Relaxed structures from a DFT study of Sb on Al's site in Al7BN8 (Cm)

They can include metastable forms and reference structures, such as a clean host or a free molecule. Learned potentials proposed many of the starting structures, and made any amorphous part.

A periodic cell (Al41B6N48Sb, charge -3, atomic moments summing to 0.5 μB), relaxed in r2SCAN:
96
Lattice="9.7657 0 0.0055 4.8829 -9.1373 0.0027 -0.0177 0 -10.5579" pbc="T T T"
Al 4.964 -6.072 -10.523
N 12.862 -6.125 -10.513
Al 9.85 -3.074 -10.52
N 7.98 -3.025 -10.52
Al 0.014 -0.002 -10.496
N 2.867 -0.005 -10.455
N 7.973 -0.001 -10.2
N 5.472 -7.579 -9.599
Al 7.322 -7.602 -9.614
Al 2.467 -4.625 -9.644
N 10.352 -4.617 -9.633
N 5.471 -4.522 -9.642
Al 7.352 -4.525 -9.644
Al 2.438 -1.552 -9.623
N 10.353 -1.564 -9.599
Al 12.264 -7.585 -9.518
N 10.399 -7.511 -9.483
N 5.523 -1.605 -9.515
Al 7.397 -1.56 -9.526
Al 4.939 -4.576 -7.865
Al 9.826 -4.574 -7.857
N 7.898 -7.73 -7.781
Al 4.924 -7.594 -7.839
Al 9.811 -7.627 -7.774
N 3.025 -4.697 -7.797
N 7.91 -4.458 -7.795
Al 9.81 -1.554 -7.837
Al 4.928 -1.516 -7.792
N 3.021 -1.427 -7.795
N 12.788 -7.436 -7.683
N 7.906 -1.716 -7.691
B 7.325 -9.134 -7
N 5.53 -6.082 -6.984
Al 7.366 -6.09 -6.96
N 10.573 -6.066 -6.973
Al 2.484 -3.061 -6.971
N 5.689 -3.077 -6.993
B 7.342 -3.055 -6.955
N 10.412 -3.066 -6.979
N 0.783 -0.004 -7.032
Al 7.365 -0.009 -6.962
B 12.221 -6.101 -6.944
N 5.525 -0.007 -6.94
N 2.957 -0.007 -5.505
N 12.751 -6.08 -5.376
N 7.867 -3.077 -5.382
Al 4.887 -6.114 -5.258
N 3.121 -3.074 -5.253
Al 4.986 -3.1 -5.259
Al 9.768 -3.041 -5.253
Al 0.137 -0.006 -5.253
N 8.003 -6.083 -5.241
Al 9.867 -6.054 -5.245
Al 4.839 -0.012 -5.195
N 8.016 -0.011 -5.246
N 5.558 -7.605 -4.389
N 10.355 -7.581 -4.412
Al 12.224 -7.64 -4.384
N 5.471 -1.579 -4.413
Al 7.342 -1.517 -4.382
N 10.438 -1.547 -4.39
Al 7.443 -7.627 -4.332
N 5.488 -4.622 -4.337
Al 7.367 -4.606 -4.33
Al 2.485 -4.548 -4.334
N 10.37 -4.532 -4.325
Al 2.556 -1.532 -4.345
Al 9.731 -7.753 -2.602
N 13.005 -7.71 -2.634
Al 5.118 -7.61 -2.584
Al 4.938 -4.529 -2.559
Al 10.008 -1.551 -2.582
N 8.127 -1.453 -2.631
Al 4.838 -1.415 -2.6
N 7.798 -7.278 -2.466
N 7.915 -4.625 -2.501
Al 9.819 -4.64 -2.549
N 3.031 -4.543 -2.504
N 2.895 -1.895 -2.488
N 6.156 -0.018 -2.367
B 7.523 -0.011 -2.388
N 5.553 -2.997 -1.758
Al 2.624 -0.016 -1.806
N 10.429 -6.175 -1.74
Al 12.275 -6.199 -1.705
N 5.677 -6.029 -1.7
B 7.307 -6.021 -1.712
B 2.416 -3.142 -1.735
N 10.56 -3.135 -1.697
Al 7.395 -2.964 -1.715
N 0.711 -0.009 -1.695
Sb 4.94 -0.038 -0.31
N 7.871 -6.064 -0.082
N 2.986 -3.092 -0.079
Al 9.771 -6.146 -0.007
Al 4.881 -2.998 -0.031

A periodic cell (Al41B6N48Sb, charge -1, atomic moments summing to 0.4 μB), relaxed in r2SCAN:
96
Lattice="9.7657 0 0.0055 4.8829 -9.1373 0.0027 -0.0177 0 -10.5579" pbc="T T T"
Al 4.968 -6.089 -10.52
N 12.86 -6.108 -10.511
N 7.98 -3.031 -10.516
Al 9.853 -3.048 -10.517
Al 9.72 0 -10.476
N 2.939 -0.001 -10.413
N 7.896 -0.001 -10.212
N 5.456 -7.598 -9.59
Al 7.307 -7.607 -9.584
Al 2.468 -4.604 -9.637
N 10.355 -4.592 -9.627
N 5.472 -4.545 -9.631
Al 7.351 -4.533 -9.636
Al 2.426 -1.534 -9.586
N 10.34 -1.538 -9.588
Al 12.28 -7.557 -9.509
N 10.369 -7.497 -9.519
N 5.488 -1.639 -9.528
Al 7.399 -1.582 -9.513
Al 4.932 -4.582 -7.853
N 7.89 -7.73 -7.759
Al 4.923 -7.59 -7.82
Al 9.794 -7.61 -7.769
N 3.02 -4.684 -7.795
Al 9.817 -4.553 -7.849
N 7.905 -4.456 -7.794
Al 4.913 -1.529 -7.776
Al 9.807 -1.546 -7.817
N 3.01 -1.41 -7.762
N 12.781 -7.428 -7.689
N 7.899 -1.712 -7.694
N 5.674 -9.136 -7.006
N 5.524 -6.078 -6.97
Al 7.358 -6.079 -6.953
N 10.572 -6.059 -6.994
Al 2.477 -3.059 -6.957
N 5.69 -3.077 -6.997
B 7.336 -3.058 -6.953
N 10.408 -3.057 -6.966
B 2.427 0 -6.981
N 5.524 -0.001 -6.977
Al 7.365 -0.002 -6.975
B 12.217 -6.082 -6.95
N 12.748 -6.061 -5.377
N 7.866 -3.078 -5.381
N 2.966 -0.001 -5.428
Al 9.87 -6.042 -5.258
Al 4.988 -3.096 -5.262
N 8.015 -0.001 -5.257
Al 4.88 -6.097 -5.247
N 8.004 -6.071 -5.236
N 3.121 -3.067 -5.239
Al 9.764 -3.04 -5.244
Al 0.131 0.001 -5.241
Al 4.858 0 -5.239
N 5.539 -7.594 -4.366
Al 7.41 -7.59 -4.354
N 10.362 -7.579 -4.434
Al 12.237 -7.624 -4.41
N 5.48 -1.559 -4.437
Al 2.525 -1.548 -4.358
Al 7.355 -1.516 -4.411
N 10.421 -1.542 -4.363
N 5.488 -4.605 -4.322
Al 7.367 -4.599 -4.325
Al 2.486 -4.539 -4.327
N 10.372 -4.532 -4.319
Al 9.774 -7.696 -2.654
Al 4.891 -1.443 -2.658
N 12.955 -7.702 -2.628
Al 5.07 -7.609 -2.573
Al 4.944 -4.52 -2.55
Al 9.954 -1.528 -2.569
N 8.075 -1.439 -2.628
N 7.849 -7.38 -2.476
N 7.911 -4.653 -2.483
Al 9.826 -4.618 -2.548
N 3.03 -4.488 -2.486
N 2.965 -1.761 -2.482
B 7.468 -0.002 -2.389
N 6.089 -0.002 -2.345
N 10.414 -6.178 -1.723
Al 12.27 -6.166 -1.697
N 5.693 -6.042 -1.702
B 7.318 -6.043 -1.694
B 2.434 -3.097 -1.7
N 10.576 -3.095 -1.699
N 5.531 -2.96 -1.725
Al 7.386 -2.973 -1.701
N 0.684 0.001 -1.665
Al 2.568 -0.001 -1.704
N 7.861 -6.08 -0.088
N 2.978 -3.059 -0.092
Sb 5.052 0.001 -0.125
Al 9.752 -6.073 0
Al 4.867 -3.064 -0.003

A periodic cell (Al41B6N48Sb, charge +1, atomic moments summing to 0.7 μB), relaxed in r2SCAN:
96
Lattice="9.7657 0 0.0055 4.8829 -9.1373 0.0027 -0.0177 0 -10.5579" pbc="T T T"
Al 9.734 -6.041 -10.551
Al 4.85 -3.095 -10.554
Al 4.997 -6.103 -10.521
N 12.888 -6.095 -10.521
N 8.006 -3.042 -10.524
Al 9.881 -3.034 -10.519
N 3.046 0 -10.475
Al 9.672 0 -10.47
N 7.816 0 -10.261
N 5.467 -7.628 -9.596
Al 7.328 -7.621 -9.595
Al 2.481 -4.597 -9.637
N 5.487 -4.559 -9.63
N 10.37 -4.576 -9.626
Al 7.364 -4.542 -9.635
Al 2.447 -1.518 -9.598
N 10.352 -1.508 -9.594
N 10.397 -7.465 -9.524
Al 12.314 -7.525 -9.501
N 5.513 -1.67 -9.53
Al 7.429 -1.613 -9.505
N 7.904 -7.736 -7.77
Al 4.951 -7.593 -7.812
Al 9.804 -7.596 -7.769
N 3.035 -4.684 -7.798
Al 4.948 -4.588 -7.849
N 7.919 -4.455 -7.796
Al 9.831 -4.548 -7.846
Al 4.923 -1.541 -7.773
Al 9.835 -1.543 -7.809
N 3.023 -1.403 -7.773
N 12.805 -7.431 -7.693
N 7.922 -1.709 -7.698
N 5.697 -9.136 -6.994
N 5.542 -6.081 -6.967
Al 7.373 -6.079 -6.959
N 10.585 -6.062 -6.993
B 12.23 -6.075 -6.958
Al 2.491 -3.06 -6.962
N 5.703 -3.074 -6.997
B 7.347 -3.065 -6.962
N 10.425 -3.054 -6.964
B 2.439 -0.001 -6.977
N 5.54 0.001 -7.007
Al 7.383 -0.002 -6.989
N 12.751 -6.052 -5.378
N 7.869 -3.088 -5.381
N 2.978 -0.002 -5.396
Al 4.881 -6.089 -5.256
Al 9.877 -6.05 -5.262
Al 4.994 -3.088 -5.265
Al 9.764 -3.049 -5.253
Al 4.873 0 -5.29
N 8.006 -0.001 -5.261
N 8.008 -6.088 -5.233
N 3.125 -3.05 -5.236
Al 0.117 0 -5.248
Al 7.369 -7.589 -4.371
N 10.371 -7.608 -4.421
Al 12.248 -7.613 -4.445
Al 2.485 -1.55 -4.374
N 5.488 -1.53 -4.424
Al 7.365 -1.528 -4.448
N 5.498 -7.595 -4.348
N 5.493 -4.6 -4.326
Al 7.371 -4.61 -4.335
Al 2.488 -4.529 -4.338
N 10.376 -4.538 -4.323
N 10.38 -1.542 -4.346
Al 9.8 -7.549 -2.672
Al 4.917 -1.59 -2.675
N 12.826 -7.752 -2.599
Al 4.981 -7.631 -2.573
Al 4.952 -4.563 -2.559
Al 9.835 -4.575 -2.556
Al 9.865 -1.505 -2.571
N 7.945 -1.389 -2.602
N 7.908 -7.505 -2.511
N 7.916 -4.691 -2.488
N 3.034 -4.45 -2.492
N 3.025 -1.636 -2.514
B 7.313 -0.003 -2.291
N 5.835 -0.001 -2.155
N 5.704 -6.091 -1.719
B 7.33 -6.08 -1.694
N 10.422 -6.117 -1.707
Al 12.266 -6.12 -1.687
B 2.447 -3.059 -1.697
N 5.538 -3.021 -1.709
Al 7.381 -3.02 -1.689
N 10.586 -3.044 -1.717
N 0.616 0.001 -1.654
Al 2.462 -0.001 -1.68
N 7.865 -6.1 -0.107
N 2.981 -3.04 -0.111
Sb 5.179 -0.001 -0.038

A periodic cell (Al41B6N48Sb, charge -1, atomic moments summing to 0.6 μB), relaxed in r2SCAN:
96
Lattice="9.7657 0 0.0055 4.8829 -9.1373 0.0027 -0.0177 0 -10.5579" pbc="T T T"
N 8.061 -9.095 -10.511
Al 9.975 -9.132 -10.531
N 8.018 -3.057 -10.541
Al 9.892 -3.055 -10.534
N 5.51 -4.572 -9.655
N 4.99 -7.687 -9.636
N 10.475 -7.606 -9.634
Al 12.413 -7.595 -9.643
Al 2.484 -4.584 -9.636
Al 7.418 -4.592 -9.649
N 10.384 -4.582 -9.628
N 5.481 -1.571 -9.633
Al 7.358 -1.589 -9.647
Al 2.502 -1.475 -9.623
N 10.389 -1.501 -9.643
Sb 7.454 -7.342 -9.475
Al 4.982 -4.61 -7.869
Al 9.815 -4.582 -7.862
Al 9.848 -1.545 -7.859
Al 4.89 -7.637 -7.812
Al 9.898 -7.649 -7.841
N 3.057 -4.718 -7.799
N 7.913 -4.37 -7.764
N 7.933 -1.635 -7.82
N 3.047 -1.456 -7.779
Al 4.956 -1.539 -7.849
N 12.757 -7.487 -7.718
N 8.037 -7.956 -7.488
N 5.562 -6.128 -7.002
Al 7.424 -6.126 -7.044
N 10.597 -6.092 -7
B 12.216 -6.12 -6.978
Al 2.505 -3.087 -6.978
N 5.707 -3.063 -7.018
B 7.354 -3.055 -7.003
N 10.431 -3.065 -7
N 5.571 -0.052 -6.975
N 0.828 -0.031 -6.995
Al 7.391 -0.025 -6.962
B 2.503 -0.078 -6.891
N 12.763 -6.106 -5.379
N 7.872 -3.036 -5.418
Al 4.896 -6.11 -5.284
N 8.021 -6.098 -5.28
Al 9.894 -6.105 -5.26
Al 5.009 -3.059 -5.268
Al 9.771 -3.063 -5.287
N 2.984 -0.083 -5.303
Al 4.881 -0.03 -5.272
N 3.137 -3.066 -5.247
Al 0.14 -0.028 -5.248
N 8.033 -0.022 -5.237
N 10.392 -7.658 -4.375
Al 12.273 -7.662 -4.365
N 5.508 -7.608 -4.364
Al 7.388 -7.603 -4.395
Al 2.507 -4.557 -4.368
N 5.501 -4.605 -4.378
Al 7.378 -4.593 -4.434
N 10.397 -4.557 -4.37
Al 7.384 -1.512 -4.365
Al 2.494 -1.603 -4.319
N 10.382 -1.578 -4.342
N 5.506 -1.526 -4.35
Al 4.972 -7.63 -2.584
Al 9.849 -7.608 -2.602
N 7.937 -7.496 -2.576
Al 4.972 -4.562 -2.595
N 7.931 -4.641 -2.637
Al 9.845 -4.585 -2.598
Al 4.958 -1.548 -2.577
Al 9.845 -1.525 -2.574
N 12.823 -7.752 -2.526
N 3.059 -4.432 -2.532
N 3.043 -1.656 -2.482
N 7.93 -1.41 -2.53
N 5.716 -6.091 -1.759
N 10.461 -6.1 -1.765
B 7.401 -6.032 -1.839
N 5.701 -0.01 -1.764
Al 7.399 -9.109 -1.696
Al 12.281 -6.089 -1.732
N 5.557 -3.055 -1.719
Al 7.398 -3.06 -1.715
N 10.599 -3.055 -1.732
B 2.471 -3.044 -1.707
N 0.675 -0.008 -1.714
B 7.333 -0.038 -1.73
N 8.016 -5.911 -0.451
N 7.811 -0.072 -0.177
N 3.002 -3.026 -0.111
Al 4.959 -6.089 -0.007
Al 9.852 -6.093 -0.012
N 12.86 -6.036 -0.011
Al 4.901 -3.066 -0.001
Al 9.695 -0.063 -0.026

A periodic cell (Al104B15N120Sb, charge +2), relaxed in r2SCAN:
240
Lattice="9.7746 -9.1373 5.2844 -9.7746 -9.1373 -5.2844 4.8652 -9.1373 -10.5552" pbc="T T T"
Al 0.057 -22.856 -13.137
Al 0.072 -19.79 -13.124
N -1.865 -19.665 -13.064
Al -4.87 -16.744 -13.08
Al 0.075 -13.675 -13.126
N -1.778 -16.813 -13
N 0.806 -21.321 -12.288
N 0.656 -18.278 -12.266
N -4.23 -15.23 -12.279
N 0.825 -15.2 -12.274
B -2.473 -18.403 -12.182
Al -2.397 -15.151 -12.212
N 2.967 -21.325 -10.672
N -1.924 -18.295 -10.688
N 2.969 -15.223 -10.673
N -1.92 -12.179 -10.679
Al 4.863 -21.312 -10.554
Al -4.904 -15.224 -10.55
Al 4.869 -15.228 -10.551
Al -0.019 -12.176 -10.552
N 3.113 -24.37 -10.532
Al 0.117 -21.324 -10.53
Al -0.009 -18.282 -10.549
N 3.126 -18.275 -10.527
N -1.755 -15.226 -10.514
Al 0.125 -15.218 -10.516
N 3.127 -12.173 -10.528
N 5.431 -25.906 -9.633
Al 2.47 -22.873 -9.64
N 5.498 -22.821 -9.632
N 0.601 -19.774 -9.634
Al 2.483 -19.765 -9.64
N 5.49 -19.825 -9.635
N 0.596 -16.78 -9.64
Al 2.483 -16.784 -9.642
N -4.284 -16.727 -9.643
Al -2.406 -16.72 -9.639
N 5.484 -16.725 -9.636
N -4.28 -13.73 -9.639
Al -2.399 -13.728 -9.628
N 0.604 -13.67 -9.63
Al 2.485 -13.665 -9.639
N 5.488 -13.728 -9.633
N 0.593 -10.68 -9.632
Al 2.465 -10.694 -9.637
N 5.497 -10.624 -9.633
Al 4.94 -22.848 -7.851
Al 0.066 -19.81 -7.854
Al 4.946 -19.781 -7.857
Al 4.945 -16.764 -7.859
Al 0.063 -16.74 -7.857
Al 9.824 -16.737 -7.853
Al -4.817 -13.693 -7.859
Al 0.065 -13.715 -7.853
Al 4.945 -13.697 -7.856
Al -4.811 -10.678 -7.877
Al 4.931 -10.683 -7.854
Al 0.059 -10.648 -7.854
N 3.03 -22.973 -7.798
N 7.931 -22.702 -7.79
N 7.912 -19.919 -7.794
Al 9.832 -19.8 -7.849
N 3.03 -19.673 -7.8
N 3.026 -16.877 -7.801
N -1.856 -16.631 -7.804
N 7.908 -16.622 -7.798
N -1.852 -13.827 -7.795
N 7.915 -13.83 -7.801
N 3.029 -13.577 -7.796
N -6.727 -10.785 -7.818
N 3.027 -10.782 -7.8
N -1.858 -10.527 -7.798
N 3.023 -7.5 -7.8
N 0.654 -21.32 -6.992
Al 2.492 -21.319 -6.983
N 5.701 -21.317 -7.015
B 7.329 -21.285 -6.98
N 10.424 -21.306 -6.98
N 0.816 -18.274 -7.017
B 2.445 -18.273 -7.005
N 5.536 -18.272 -6.996
Al 7.374 -18.268 -6.979
N 10.582 -18.269 -7.008
N -4.07 -15.227 -7.019
B -2.439 -15.228 -6.997
N 0.65 -15.229 -6.995
Al 2.49 -15.229 -6.987
N 5.697 -15.23 -7.018
B 7.324 -15.237 -6.996
N 10.411 -15.228 -6.986
B -7.321 -12.202 -7.013
N -4.23 -12.179 -6.997
Al -2.388 -12.181 -6.979
N 0.815 -12.181 -7.013
B 2.442 -12.189 -6.996
N 5.538 -12.183 -6.994
Al 7.375 -12.209 -6.967
N -4.067 -9.135 -7.041
B -2.427 -9.139 -7.025
N 0.639 -9.137 -6.985
Al 2.475 -9.147 -6.976
N 5.708 -9.148 -7.005
N 2.977 -18.276 -5.401
N 12.729 -18.27 -5.382
N -1.91 -15.23 -5.402
N 7.851 -15.229 -5.398
N -6.781 -12.194 -5.403
N 2.974 -12.178 -5.399
N -1.933 -9.139 -5.389
N 2.973 -6.091 -5.4
N 3.133 -21.326 -5.26
Al 5.009 -21.319 -5.257
Al 0.125 -18.274 -5.261
Al 4.877 -18.273 -5.282
N 8.011 -18.271 -5.254
Al 9.884 -18.271 -5.251
Al -0.013 -15.229 -5.282
N 3.133 -15.226 -5.262
Al 5.01 -15.227 -5.263
Al 9.748 -15.228 -5.272
Al -4.88 -12.197 -5.281
N -1.751 -12.188 -5.255
Al 0.124 -12.182 -5.259
Al 4.873 -12.183 -5.277
N -6.584 -9.219 -5.307
Al -4.642 -9.162 -5.278
Al -0.021 -9.138 -5.271
N 3.124 -9.135 -5.256
Al 0.123 -6.088 -5.253
N 8.014 -12.185 -5.248
Al 4.992 -9.142 -5.237
N 0.615 -19.819 -4.357
Al 2.495 -19.834 -4.384
N 5.496 -19.771 -4.363
Al 7.375 -19.759 -4.365
Al -2.397 -16.782 -4.37
N 5.493 -16.774 -4.361
Al 7.376 -16.782 -4.367
N 0.614 -16.726 -4.359
Al 2.491 -16.72 -4.393
Al 12.232 -16.72 -4.356
N -4.27 -13.684 -4.359
Al -2.392 -13.679 -4.368
N 0.61 -13.732 -4.36
Al 2.486 -13.734 -4.39
N 5.492 -13.678 -4.359
Al 7.375 -13.678 -4.362
Al -7.277 -10.703 -4.354
Al -2.376 -10.71 -4.352
N 5.493 -10.688 -4.353
N 0.601 -10.634 -4.355
Al 2.483 -10.626 -4.367
N -4.289 -7.586 -4.362
Al -2.366 -7.577 -4.362
N 0.598 -7.639 -4.354
Al 2.48 -7.647 -4.365
N 0.605 -4.54 -4.355
Al 2.487 -4.533 -4.366
N 10.365 -16.723 -4.347
N 10.372 -13.734 -4.35
N -4.268 -10.698 -4.349
Al 7.371 -10.713 -4.341
Sb -7.214 -7.62 -4.35
Al 0.062 -16.766 -2.592
Al 9.837 -16.763 -2.569
Al 4.968 -16.732 -2.59
Al 0.062 -13.683 -2.592
Al 4.966 -13.713 -2.586
Al 9.839 -13.69 -2.572
Al 0.078 -10.671 -2.574
Al 4.952 -10.647 -2.574
Al 0.072 -7.602 -2.574
Al 4.954 -7.624 -2.575
Al 0.08 -4.58 -2.574
N -1.846 -16.876 -2.52
N 7.92 -16.881 -2.515
N 3.036 -16.61 -2.52
N 3.031 -13.854 -2.528
N -1.846 -13.583 -2.519
N 7.923 -13.578 -2.518
N -1.84 -10.791 -2.514
N 7.921 -10.787 -2.51
N 3.037 -10.541 -2.527
N 3.036 -7.74 -2.524
Al -4.694 -7.599 -2.547
N -1.854 -7.491 -2.518
N -1.834 -4.686 -2.509
N 3.035 -4.437 -2.518
B 2.439 -15.204 -1.855
Al 2.497 -18.293 -1.773
N 0.668 -18.269 -1.708
Al -2.395 -15.229 -1.71
N 0.835 -15.228 -1.747
N 5.558 -15.224 -1.723
Al 7.402 -15.224 -1.707
N 10.587 -15.225 -1.725
B 12.209 -15.215 -1.7
B -2.427 -12.186 -1.714
N 0.663 -12.188 -1.713
Al 2.5 -12.179 -1.706
N 5.704 -12.184 -1.734
B 7.343 -12.179 -1.714
Al -2.363 -9.148 -1.694
N 0.822 -9.136 -1.736
B 2.452 -9.131 -1.719
N 5.541 -9.137 -1.715
Al 7.382 -9.137 -1.693
B -2.409 -6.064 -1.698
N 0.66 -6.092 -1.713
Al 2.5 -6.094 -1.704
Al -2.377 -3.034 -1.697
N 0.831 -3.042 -1.735
N 3.058 -15.135 -0.123
N 7.871 -12.174 -0.114
N 2.984 -9.132 -0.126
Al 0.091 -15.177 -0.012
Al 4.986 -15.183 0.002
N 8.013 -15.22 0.03
N 3.153 -12.166 0.015
Al 5.034 -12.165 0.026
Al 9.769 -12.178 0.006
Al 0.137 -9.136 0.024
Al 4.884 -9.13 0.003
N 8.024 -9.133 0.029
N 3.141 -6.095 0.018
Al 5.017 -6.094 0.025
Al 0.133 -3.051 0.02
Al -0.046 -0.043 -0.024
N 5.529 -13.706 0.938
Al 7.411 -13.717 0.929
Al 2.505 -10.673 0.911
N 5.504 -10.624 0.929
Al 7.385 -10.619 0.919
Al 2.499 -7.581 0.912
N 5.5 -7.638 0.926
Al 2.503 -4.617 0.915
Al 2.504 -13.594 0.951
Al 9.848 -10.652 2.699
N 7.935 -10.526 2.766
B 7.335 -9.134 3.552

A periodic cell (Al104B15N120Sb), relaxed in r2SCAN:
240
Lattice="9.7746 -9.1373 5.2844 -9.7746 -9.1373 -5.2844 4.8652 -9.1373 -10.5552" pbc="T T T"
Al 0.054 -22.862 -13.141
Al 0.061 -19.805 -13.125
N -1.851 -19.725 -13.052
Al -4.87 -16.761 -13.094
Al 0.097 -16.791 -13.078
Al 0.044 -13.693 -13.139
N -1.796 -17.084 -12.771
N 0.813 -21.336 -12.293
N -4.229 -15.247 -12.281
Al -2.376 -15.231 -12.278
N 0.807 -15.225 -12.284
N 0.675 -18.314 -12.246
B -2.406 -18.344 -12.147
N 2.978 -21.332 -10.686
N 2.968 -15.231 -10.681
N -1.923 -12.173 -10.667
N -1.922 -18.346 -10.565
Al -4.892 -15.234 -10.559
Al -0.027 -12.182 -10.564
N 3.104 -24.371 -10.548
Al 0.118 -21.332 -10.535
Al -0.02 -18.304 -10.535
N 3.135 -18.284 -10.532
N -1.771 -15.232 -10.523
Al 0.103 -15.235 -10.529
N 3.124 -12.18 -10.543
N 5.498 -22.836 -9.652
Al 2.482 -16.793 -9.656
Al 2.479 -13.673 -9.658
Al 2.472 -10.695 -9.654
N 5.391 -25.913 -9.639
Al 2.484 -22.877 -9.647
N 0.617 -19.796 -9.628
Al 2.495 -19.779 -9.647
N 5.488 -19.833 -9.644
N 0.599 -16.788 -9.642
N -4.285 -16.735 -9.637
Al -2.402 -16.733 -9.632
N 5.487 -16.726 -9.643
N -4.287 -13.731 -9.643
Al -2.405 -13.735 -9.649
N 0.598 -13.679 -9.649
N 5.487 -13.728 -9.643
N 0.595 -10.685 -9.646
N 5.485 -10.625 -9.631
Al 4.965 -22.865 -7.866
Al 0.069 -19.824 -7.857
Al 4.953 -19.793 -7.864
Al 9.824 -19.811 -7.86
Al 4.946 -16.768 -7.867
Al 0.059 -16.747 -7.865
Al 9.825 -16.746 -7.861
Al -4.823 -13.691 -7.865
Al 0.058 -13.717 -7.872
Al 4.943 -13.7 -7.867
Al -4.824 -10.663 -7.866
Al 0.052 -10.647 -7.87
N 3.038 -22.977 -7.803
N 7.911 -22.65 -7.757
N 7.914 -19.907 -7.803
N 3.037 -19.682 -7.806
N 3.028 -16.885 -7.816
N -1.857 -16.629 -7.79
N 7.911 -16.629 -7.802
N -1.86 -13.828 -7.803
N 7.913 -13.846 -7.796
N 3.026 -13.58 -7.821
N -6.741 -10.757 -7.79
N 3.02 -10.785 -7.818
Al 4.939 -10.676 -7.849
N -1.866 -10.526 -7.806
N 3.01 -7.498 -7.799
N 0.662 -21.33 -6.99
Al 2.503 -21.326 -6.982
N 5.695 -21.322 -7.016
B 7.341 -21.317 -6.995
N 10.421 -21.319 -6.993
N 0.814 -18.283 -7.028
B 2.448 -18.286 -7.012
N 5.534 -18.277 -7.004
Al 7.373 -18.273 -6.988
N 10.579 -18.278 -7.019
N -4.073 -15.226 -7.022
B -2.441 -15.23 -7.002
N 0.649 -15.231 -7.015
Al 2.489 -15.233 -7.015
N 5.699 -15.234 -7.028
B 7.331 -15.238 -7.007
N 10.415 -15.237 -6.997
B -7.325 -12.166 -7
N -4.239 -12.176 -7.003
Al -2.399 -12.179 -6.994
N 0.805 -12.18 -7.037
B 2.44 -12.175 -7.018
N 5.532 -12.193 -7.002
Al 7.374 -12.214 -6.967
N 5.686 -9.162 -6.985
N -4.078 -9.125 -7.024
B -2.439 -9.132 -7.008
N 0.641 -9.142 -6.997
Al 2.48 -9.15 -6.981
N 2.975 -18.279 -5.423
N 12.731 -18.28 -5.405
N -1.917 -15.229 -5.406
N 7.864 -15.238 -5.404
N -6.797 -12.155 -5.399
N 2.969 -12.169 -5.442
N -1.926 -9.13 -5.4
N 2.977 -6.092 -5.4
N 3.132 -21.317 -5.251
Al 5.009 -21.319 -5.261
Al 0.12 -18.28 -5.273
Al 4.874 -18.275 -5.291
N 8.011 -18.276 -5.261
Al 9.885 -18.277 -5.263
Al -0.018 -15.23 -5.302
N 3.13 -15.225 -5.295
Al 5.008 -15.232 -5.274
Al 9.761 -15.236 -5.279
Al -4.897 -12.176 -5.285
N -1.766 -12.177 -5.268
Al 0.11 -12.176 -5.282
Al 4.869 -12.192 -5.289
Al -4.734 -9.127 -5.262
Al -0.019 -9.135 -5.282
N 3.119 -9.137 -5.257
Al 0.119 -6.09 -5.259
N 8.016 -12.202 -5.243
Al 4.996 -9.153 -5.238
N -6.647 -9.08 -5.233
N 0.613 -19.821 -4.364
Al 2.494 -19.821 -4.369
N 5.485 -19.767 -4.358
Al 7.367 -19.761 -4.367
Al -2.399 -16.787 -4.379
N 5.5 -16.78 -4.378
Al 7.378 -16.787 -4.374
N 0.604 -16.728 -4.387
Al 2.486 -16.72 -4.417
N 10.375 -16.733 -4.358
Al 12.251 -16.726 -4.368
N -4.281 -13.674 -4.367
Al -2.399 -13.671 -4.38
N 0.596 -13.726 -4.399
Al 2.475 -13.718 -4.444
N 5.505 -13.687 -4.382
Al 7.38 -13.692 -4.367
N 10.382 -13.743 -4.354
N -4.284 -10.677 -4.36
Al -2.397 -10.692 -4.369
N 0.601 -10.636 -4.371
Al 2.484 -10.63 -4.376
N -4.301 -7.572 -4.35
Al -2.398 -7.576 -4.363
N 0.601 -7.639 -4.361
Al 2.486 -7.647 -4.368
N 0.61 -4.545 -4.357
Al 2.493 -4.534 -4.366
N 5.476 -10.709 -4.345
Al 7.36 -10.743 -4.313
Al -7.278 -10.617 -4.334
Sb -7.207 -7.366 -4.21
N 3.037 -13.77 -2.65
Al 0.066 -16.754 -2.61
Al 9.841 -16.766 -2.579
Al 4.955 -16.733 -2.609
N 3.042 -16.624 -2.6
Al 0.063 -13.686 -2.619
Al 4.955 -13.709 -2.614
Al 9.845 -13.697 -2.577
Al 0.077 -10.675 -2.59
Al 4.941 -10.655 -2.571
Al 0.07 -7.602 -2.581
Al 4.952 -7.626 -2.577
Al 0.075 -4.577 -2.579
N -1.85 -16.881 -2.537
N 7.925 -16.881 -2.524
N -1.851 -13.583 -2.538
N 7.932 -13.586 -2.52
N -1.838 -10.796 -2.533
N 7.923 -10.811 -2.49
N 3.027 -10.525 -2.528
N 3.035 -7.733 -2.524
N -1.854 -7.494 -2.522
N -1.843 -4.695 -2.523
N 3.035 -4.431 -2.518
B 2.486 -15.151 -1.869
N 0.803 -15.215 -1.792
N 5.568 -15.224 -1.759
N 0.66 -18.259 -1.725
Al 2.497 -18.227 -1.72
Al -2.388 -15.232 -1.724
Al 7.399 -15.229 -1.714
N 10.588 -15.231 -1.731
B 12.217 -15.229 -1.71
B -2.425 -12.197 -1.728
N 0.662 -12.19 -1.735
Al 2.502 -12.184 -1.725
N 5.706 -12.191 -1.738
B 7.342 -12.188 -1.708
Al -2.36 -9.159 -1.7
N 0.819 -9.138 -1.744
B 2.451 -9.137 -1.726
N 5.54 -9.142 -1.717
Al 7.382 -9.147 -1.7
B -2.428 -6.087 -1.714
N 0.659 -6.09 -1.719
Al 2.5 -6.086 -1.705
Al -2.382 -3.043 -1.712
N 0.822 -3.035 -1.738
N 3.041 -15.07 -0.458
Al 4.912 -15.192 -0.052
N 7.869 -12.19 -0.111
N 2.978 -9.134 -0.127
Al 0.096 -15.201 -0.034
N 8.011 -15.228 0.025
Al 0.015 -12.192 -0.014
N 3.135 -12.181 0.01
Al 5.008 -12.181 0.016
Al 9.769 -12.186 0.006
Al 0.143 -9.142 0.02
Al 4.877 -9.139 -0.001
N 8.019 -9.142 0.024
Al 0.002 -6.092 -0.002
N 3.137 -6.083 0.021
Al 5.014 -6.09 0.019
Al 0.135 -3.042 0.021
Al 2.527 -13.698 0.914
N 5.499 -13.726 0.92
Al 7.381 -13.734 0.921
Al 2.503 -10.696 0.908
N 5.5 -10.636 0.917
Al 7.38 -10.632 0.912
Al 2.501 -7.579 0.908
N 5.495 -7.641 0.916
Al 2.502 -4.594 0.915
Al 9.85 -10.642 2.695
N 7.933 -10.534 2.754
B 7.34 -9.139 3.549
Al 9.754 -9.16 5.262
